Relaxed point defects in Lu3TaO7 (C2221)

Each is one defect in a periodic cell, named by the atoms that it adds and removes. Nearby atoms may have rearranged, and its site needn't be the most stable one. Unless it was free, the lattice is the bulk crystal's, which may come from another functional.

One O vacancy (Lu18O41Ta6, charge +2), loosely relaxed in r2SCAN:
65
Lattice="3.7185 -5.1629 -7.3055 3.7185 5.1629 -7.3055 7.437 0 7.3055" pbc="T T T"
Lu 7.098 -0.121 -10.934
Lu 5.386 -2.563 -9.231
O 7.494 1.443 -9.213
Lu 5.745 2.732 -9.208
O 7.325 -1.397 -9.084
O 11.183 -0.675 -9.146
O 5.845 -3.843 -7.502
O 5.351 0.977 -7.545
O 9.665 1.349 -7.51
Lu 7.698 0.108 -7.346
Ta 11.198 0.064 -7.314
Lu 3.897 5.05 -7.276
O 9.655 -1.211 -7.111
O 5.922 3.836 -7.111
O 3.721 -1.608 -6.486
O 7.208 -1.416 -5.744
Lu 9.033 -2.661 -5.56
O 11.161 0.695 -5.451
O 3.712 0.891 -5.492
Lu 9.516 2.458 -5.459
O 3.687 3.636 -5.47
O 3.71 -4.021 -5.393
Lu 5.565 -2.795 -5.378
O 7.521 1.4 -5.431
Lu 5.475 2.41 -5.447
O 9.522 -1.179 -3.952
O 2.4 -1.426 -3.899
O 12.563 -1.353 -3.866
O 5.268 -1.224 -3.859
O 6.013 3.893 -3.93
O 9.012 3.932 -3.877
Ta 7.427 -5.142 -3.685
Ta 3.71 -0.013 -3.724
Lu 7.26 0.03 -3.649
Ta 11.065 -0.01 -3.625
O 8.987 -3.849 -3.545
O 2.15 1.195 -3.457
O 12.657 1.207 -3.417
O 5.166 1.319 -3.414
O 6.207 -3.706 -3.339
O 9.852 1.404 -3.297
Lu 9.34 -2.46 -1.987
O 7.399 1.508 -1.886
Lu 5.672 2.831 -1.867
O 11.064 -3.801 -1.834
Lu 5.463 -2.362 -1.795
O 7.439 -1.283 -1.778
O 11.08 -0.861 -1.751
O 3.705 -0.669 -1.845
Lu 9.141 2.813 -1.814
O 11.189 3.733 -1.811
O 5.13 1.328 -0.298
O 8.778 -3.659 -0.245
O 9.523 1.03 -0.208
Ta 3.661 0.027 -0.02
Lu 7.144 0.133 -0.035
Ta 11.149 0.067 0.008
O 8.905 3.894 0.237
O 5.15 -1.219 0.303
O 7.604 -1.392 1.673
Lu 9.281 -2.803 1.842
O 3.647 0.766 1.796
O 7.302 1.431 1.792
Lu 9.343 2.378 1.823
Lu 7.247 0.045 3.621

One O vacancy (Lu18O41Ta6), loosely relaxed in r2SCAN:
65
Lattice="3.7185 -5.1629 -7.3055 3.7185 5.1629 -7.3055 7.437 0 7.3055" pbc="T T T"
Lu 7.085 -0.134 -10.918
Lu 5.514 -2.711 -9.249
O 11.184 -0.634 -9.178
O 7.512 1.352 -9.213
Lu 5.743 2.681 -9.169
O 7.34 -1.405 -9.068
O 5.357 0.983 -7.5
O 9.663 1.337 -7.494
O 5.74 -3.763 -7.354
Lu 7.716 0.096 -7.339
Ta 11.216 0.067 -7.329
Lu 3.901 5.073 -7.254
Ta 3.7 0.082 -7.202
O 5.878 3.911 -7.158
O 9.659 -1.207 -7.116
O 3.637 -1.623 -6.455
O 7.213 -1.399 -5.705
Lu 9.033 -2.691 -5.566
O 11.179 0.67 -5.452
O 7.523 1.418 -5.456
Lu 5.463 2.422 -5.485
Lu 9.504 2.502 -5.52
O 3.67 3.636 -5.485
O 3.707 0.875 -5.424
O 3.687 -4.013 -5.343
Lu 5.518 -2.738 -5.324
O 9.578 -1.215 -3.963
O 6.004 3.905 -3.95
O 9.009 3.921 -3.899
O 2.31 -1.363 -3.798
O 12.585 -1.36 -3.839
O 5.255 -1.175 -3.8
Lu 7.181 0.022 -3.68
Ta 11.073 -0.023 -3.599
O 1.955 1.173 -3.634
O 9.002 -3.853 -3.54
O 5.219 1.35 -3.467
O 6.22 -3.703 -3.396
Ta 3.643 0.102 -3.422
O 12.674 1.2 -3.416
O 9.876 1.411 -3.307
Lu 9.394 -2.461 -1.981
O 7.403 1.507 -1.905
Lu 5.681 2.834 -1.886
O 11.096 -3.822 -1.82
Lu 5.502 -2.408 -1.803
O 7.482 -1.296 -1.811
O 3.777 -1.054 -1.806
Lu 9.134 2.824 -1.848
O 11.17 3.72 -1.79
O 11.064 -0.808 -1.713
Ta 3.61 0.155 -0.263
O 5.187 1.366 -0.289
O 8.785 -3.644 -0.236
O 9.536 1.063 -0.194
Lu 7.1 0.112 -0.049
O 5.218 -1.165 0.229
O 8.897 3.889 0.211
O 7.606 -1.387 1.669
O 3.695 0.742 1.719
O 7.282 1.428 1.756
Lu 9.331 2.366 1.791
Lu 9.297 -2.752 1.911
Ta 3.724 0.031 3.513
Lu 7.331 0.034 3.602

One O vacancy (Lu18O41Ta6, charge +1, atomic moments summing to 0.7 μB), loosely relaxed in r2SCAN:
65
Lattice="3.7185 -5.1629 -7.3055 3.7185 5.1629 -7.3055 7.437 0 7.3055" pbc="T T T"
Lu 7.101 -0.129 -10.949
Lu 5.383 -2.613 -9.258
O 7.519 1.459 -9.242
Lu 5.747 2.726 -9.189
O 7.291 -1.364 -9.056
O 11.186 -0.643 -9.122
O 5.859 -3.834 -7.503
O 5.404 0.99 -7.525
O 9.672 1.352 -7.522
Lu 7.68 0.131 -7.343
Lu 3.883 5.042 -7.273
Ta 11.191 0.061 -7.229
O 9.656 -1.21 -7.086
O 5.913 3.837 -7.09
O 3.786 -1.563 -6.5
O 7.251 -1.41 -5.727
Lu 9.049 -2.677 -5.528
O 3.698 0.894 -5.548
Lu 9.507 2.452 -5.479
O 3.673 3.642 -5.463
O 3.726 -4.006 -5.395
Lu 5.565 -2.743 -5.403
O 11.154 0.703 -5.393
O 7.495 1.413 -5.44
Lu 5.456 2.396 -5.414
O 2.314 -1.394 -3.873
O 5.248 -1.169 -3.874
O 9.524 -1.216 -3.883
O 6.002 3.904 -3.91
O 9.003 3.907 -3.879
O 12.562 -1.326 -3.847
Ta 3.702 -0.004 -3.777
Ta 7.436 -5.143 -3.665
O 9.029 -3.895 -3.56
Lu 7.617 0.032 -3.647
O 2.029 1.163 -3.537
O 12.687 1.244 -3.454
O 6.26 -3.656 -3.351
Ta 11.097 0.042 -3.44
O 9.598 1.31 -3.414
O 4.87 1.472 -3.338
Lu 9.348 -2.548 -1.967
O 3.67 -0.658 -1.857
O 7.34 1.51 -1.917
O 11.075 -3.9 -1.808
Lu 5.48 -2.325 -1.825
O 7.486 -1.295 -1.765
Lu 9.122 2.792 -1.836
Lu 5.641 2.859 -1.842
O 11.17 3.668 -1.8
O 11.066 -1.086 -1.722
O 5.128 1.335 -0.281
O 8.799 -3.681 -0.198
O 9.474 1.01 -0.221
Lu 7.139 0.132 -0.053
Ta 11.159 0.11 -0.105
Ta 3.657 0.028 -0.031
O 8.901 3.878 0.224
O 5.157 -1.221 0.268
O 7.592 -1.399 1.655
Lu 9.295 -2.785 1.845
O 3.652 0.742 1.798
O 7.299 1.42 1.77
Lu 9.324 2.379 1.821
Lu 7.328 0.008 3.601

One O vacancy (Lu18O41Ta6, charge -2, atomic moments summing to 1.4 μB), loosely relaxed in r2SCAN:
65
Lattice="3.7185 -5.1629 -7.3055 3.7185 5.1629 -7.3055 7.437 0 7.3055" pbc="T T T"
Lu 7.162 0.019 -10.964
O 7.481 -1.345 -9.194
Lu 5.47 -2.379 -9.124
O 11.157 -0.736 -9.135
O 7.395 1.421 -9.087
Lu 5.687 2.783 -9.144
O 5.892 -3.876 -7.521
O 9.595 1.278 -7.487
O 4.994 1.398 -7.493
Lu 7.605 -0.067 -7.287
Ta 11.144 0.02 -7.279
O 5.333 -1.267 -7.09
O 9.575 -1.277 -7.134
O 5.865 3.926 -7.13
Ta 3.764 -0.005 -6.92
Lu 9.185 -2.801 -5.551
O 3.718 -3.778 -5.481
Lu 5.728 -2.734 -5.471
O 11.158 0.747 -5.451
O 7.437 1.309 -5.469
Lu 5.455 2.412 -5.541
O 3.719 3.765 -5.481
O 7.477 -1.46 -5.391
Lu 9.409 2.364 -5.411
O 9.889 -1.375 -4.008
Ta 3.672 -0.004 -4.044
O 6.147 3.805 -3.99
O 2.097 -1.263 -3.871
O 5.229 -1.331 -3.839
O 12.728 -1.237 -3.833
O 9.021 3.888 -3.83
Lu 7.081 -0.017 -3.649
O 8.997 -3.882 -3.478
Ta 11.142 -0.011 -3.522
O 5.216 1.271 -3.549
O 2.444 1.399 -3.469
O 12.702 1.288 -3.443
O 6.078 -3.845 -3.314
O 9.806 1.352 -3.299
O 11.2 -3.742 -1.876
Lu 9.476 -2.402 -1.884
O 3.711 -0.771 -1.892
Lu 5.717 2.761 -1.931
Lu 5.4 -2.401 -1.774
O 7.438 -1.36 -1.83
O 11.163 -0.77 -1.766
O 7.438 1.423 -1.832
O 11.115 3.818 -1.768
Lu 9.159 2.762 -1.727
O 5.07 1.35 -0.361
O 8.798 -3.845 -0.345
Ta 3.733 -0.012 -0.135
O 9.658 1.273 -0.11
Lu 0.276 0.021 0.002
Lu 7.793 -0.016 -0.011
O 9.644 -1.329 0.18
O 4.986 -1.377 0.347
O 8.73 3.805 0.333
O 7.397 -1.46 1.73
Lu 9.147 -2.733 1.812
O 3.719 0.746 1.792
O 7.438 1.308 1.809
Lu 9.421 2.411 1.884
Lu 7.278 -0.07 3.627
Ta 3.732 0.02 3.623

One O vacancy (Lu18O41Ta6, charge -4), loosely relaxed in r2SCAN:
65
Lattice="3.7185 -5.1629 -7.3055 3.7185 5.1629 -7.3055 7.437 0 7.3055" pbc="T T T"
Lu 7.135 -0.012 -10.99
Lu 5.465 -2.407 -9.176
O 7.483 -1.358 -9.242
O 11.155 -0.791 -9.132
O 7.408 1.407 -9.087
Lu 5.692 2.757 -9.087
O 5.875 -3.889 -7.532
O 5.044 1.368 -7.458
O 9.573 1.277 -7.444
Lu 7.54 -0.065 -7.298
Ta 11.142 0.027 -7.277
O 5.419 -1.26 -7.229
O 9.541 -1.277 -7.152
O 5.868 3.912 -7.09
Ta 3.758 -0.042 -6.834
Lu 9.147 -2.805 -5.559
O 3.717 -3.813 -5.48
Lu 5.587 -2.532 -5.515
O 11.176 0.746 -5.457
Lu 5.436 2.34 -5.517
O 3.719 3.749 -5.478
O 7.444 -1.446 -5.38
O 7.461 1.311 -5.444
Lu 9.446 2.361 -5.399
Ta 3.679 -0.041 -4.117
O 9.872 -1.358 -4.033
O 6.153 3.809 -4.003
O 12.726 -1.25 -3.869
O 9.054 3.888 -3.807
Ta 7.452 -5.137 -3.679
O 5.246 -1.366 -3.722
O 2.017 -1.26 -3.728
Lu 7.048 -0.017 -3.633
O 9.017 -3.883 -3.516
Ta 11.158 -0.007 -3.535
O 5.209 1.274 -3.529
O 2.385 1.366 -3.503
O 12.718 1.275 -3.427
O 9.831 1.365 -3.291
O 6.151 -3.854 -3.194
O 11.184 -3.754 -1.869
Lu 9.471 -2.394 -1.934
Lu 5.716 2.773 -1.934
O 7.437 -1.342 -1.827
O 3.7 -0.794 -1.848
O 11.176 -0.793 -1.804
O 7.438 1.418 -1.83
Lu 5.402 -2.394 -1.722
Lu 9.159 2.774 -1.719
O 11.113 3.805 -1.719
O 8.716 -3.851 -0.466
O 5.046 1.363 -0.364
Ta 3.717 -0.008 -0.118
O 9.663 1.274 -0.127
Lu 0.302 -0.012 0.031
Lu 7.824 -0.016 -0.021
O 9.627 -1.363 0.065
O 8.729 3.812 0.346
O 5.005 -1.359 0.378
O 7.431 -1.443 1.728
O 3.702 0.743 1.802
O 7.412 1.315 1.789
Lu 9.289 -2.527 1.861
Lu 9.437 2.341 1.863
Lu 7.342 -0.065 3.644

One O vacancy (Lu18O41Ta6, charge -3, atomic moments summing to 0.7 μB), loosely relaxed in r2SCAN:
65
Lattice="3.7185 -5.1629 -7.3055 3.7185 5.1629 -7.3055 7.437 0 7.3055" pbc="T T T"
Lu 7.148 0.001 -10.976
Lu 5.467 -2.4 -9.159
O 7.482 -1.36 -9.224
O 11.155 -0.77 -9.132
O 7.405 1.411 -9.091
Lu 5.689 2.762 -9.105
O 5.882 -3.88 -7.527
O 9.584 1.279 -7.458
O 5.042 1.368 -7.462
Lu 7.571 -0.064 -7.295
Ta 11.146 0.026 -7.275
O 5.395 -1.253 -7.168
O 9.557 -1.277 -7.147
O 5.865 3.918 -7.11
Ta 3.76 -0.045 -6.877
Lu 9.164 -2.803 -5.556
O 3.718 -3.805 -5.48
Lu 5.649 -2.623 -5.5
O 11.178 0.749 -5.451
O 7.447 1.309 -5.455
Lu 5.433 2.38 -5.53
O 3.719 3.763 -5.478
O 7.461 -1.452 -5.385
Lu 9.429 2.362 -5.403
Ta 3.677 -0.043 -4.081
O 9.877 -1.362 -4.021
O 6.145 3.808 -3.996
O 2.038 -1.251 -3.789
O 5.253 -1.339 -3.771
O 12.728 -1.244 -3.849
O 9.038 3.887 -3.812
Ta 7.448 -5.138 -3.681
Lu 7.082 -0.014 -3.635
O 5.215 1.26 -3.555
O 9.007 -3.881 -3.501
Ta 11.151 -0.009 -3.528
O 2.393 1.368 -3.497
O 12.711 1.284 -3.433
O 9.817 1.355 -3.291
O 6.12 -3.846 -3.244
O 11.188 -3.752 -1.866
Lu 9.473 -2.398 -1.911
O 3.704 -0.788 -1.868
Lu 5.718 2.767 -1.934
O 7.437 -1.353 -1.827
O 11.171 -0.787 -1.785
O 7.438 1.419 -1.829
Lu 5.401 -2.398 -1.744
Lu 9.158 2.768 -1.718
O 11.113 3.803 -1.736
O 8.748 -3.844 -0.415
O 5.059 1.354 -0.364
Ta 3.724 -0.01 -0.125
O 9.659 1.261 -0.101
Lu 0.289 0.001 0.017
Lu 7.79 -0.014 -0.019
O 9.619 -1.337 0.116
O 8.734 3.811 0.34
O 5 -1.364 0.365
O 7.414 -1.452 1.732
Lu 9.228 -2.619 1.846
O 3.7 0.747 1.797
O 7.426 1.309 1.8
Lu 9.441 2.38 1.875
Lu 7.306 -0.065 3.641

One O vacancy (Lu18O41Ta6, charge -1, atomic moments summing to 0.7 μB), loosely relaxed in r2SCAN:
65
Lattice="3.7185 -5.1629 -7.3055 3.7185 5.1629 -7.3055 7.437 0 7.3055" pbc="T T T"
Lu 7.06 -0.137 -10.945
Lu 5.468 -2.685 -9.241
O 11.183 -0.629 -9.165
O 7.52 1.358 -9.249
Lu 5.735 2.671 -9.177
O 7.324 -1.392 -9.075
O 5.412 0.975 -7.489
O 9.671 1.339 -7.513
O 5.747 -3.756 -7.354
Lu 7.706 0.109 -7.356
Ta 11.213 0.059 -7.254
Lu 3.905 5.068 -7.258
O 5.866 3.916 -7.169
O 9.656 -1.211 -7.107
O 3.664 -1.588 -6.46
O 7.237 -1.397 -5.719
Lu 9.047 -2.678 -5.527
O 3.699 0.885 -5.475
O 7.512 1.423 -5.488
Lu 5.461 2.403 -5.489
Lu 9.503 2.473 -5.516
O 3.668 3.646 -5.475
O 3.709 -4.001 -5.351
O 11.141 0.643 -5.411
Lu 5.522 -2.694 -5.332
O 6.018 3.909 -3.96
O 9.504 -1.204 -3.866
O 9.025 3.924 -3.904
O 2.268 -1.318 -3.797
O 12.562 -1.329 -3.832
O 5.293 -1.136 -3.788
Lu 7.392 0.031 -3.664
O 1.978 1.211 -3.627
O 9.026 -3.873 -3.543
O 12.677 1.249 -3.476
O 5.185 1.407 -3.479
O 6.25 -3.674 -3.404
Ta 11.065 0.037 -3.435
Ta 3.672 0.125 -3.431
O 9.635 1.362 -3.44
Lu 9.386 -2.514 -1.961
O 7.371 1.506 -1.893
Lu 5.666 2.85 -1.884
Lu 9.127 2.804 -1.871
O 11.103 -3.908 -1.821
Lu 5.51 -2.384 -1.816
O 7.5 -1.304 -1.766
O 3.761 -1.051 -1.821
O 11.161 3.669 -1.796
O 11.094 -1.051 -1.679
Ta 3.619 0.159 -0.267
O 5.187 1.383 -0.272
O 8.806 -3.664 -0.193
O 9.482 1.037 -0.199
Lu 7.094 0.117 -0.045
Ta 11.142 0.118 0.006
O 5.208 -1.161 0.213
O 8.899 3.872 0.199
O 7.6 -1.395 1.654
O 3.709 0.737 1.723
O 7.291 1.421 1.773
Lu 9.33 2.371 1.795
Lu 9.335 -2.707 1.884
Ta 3.732 0.031 3.529
Lu 7.372 -0.007 3.595
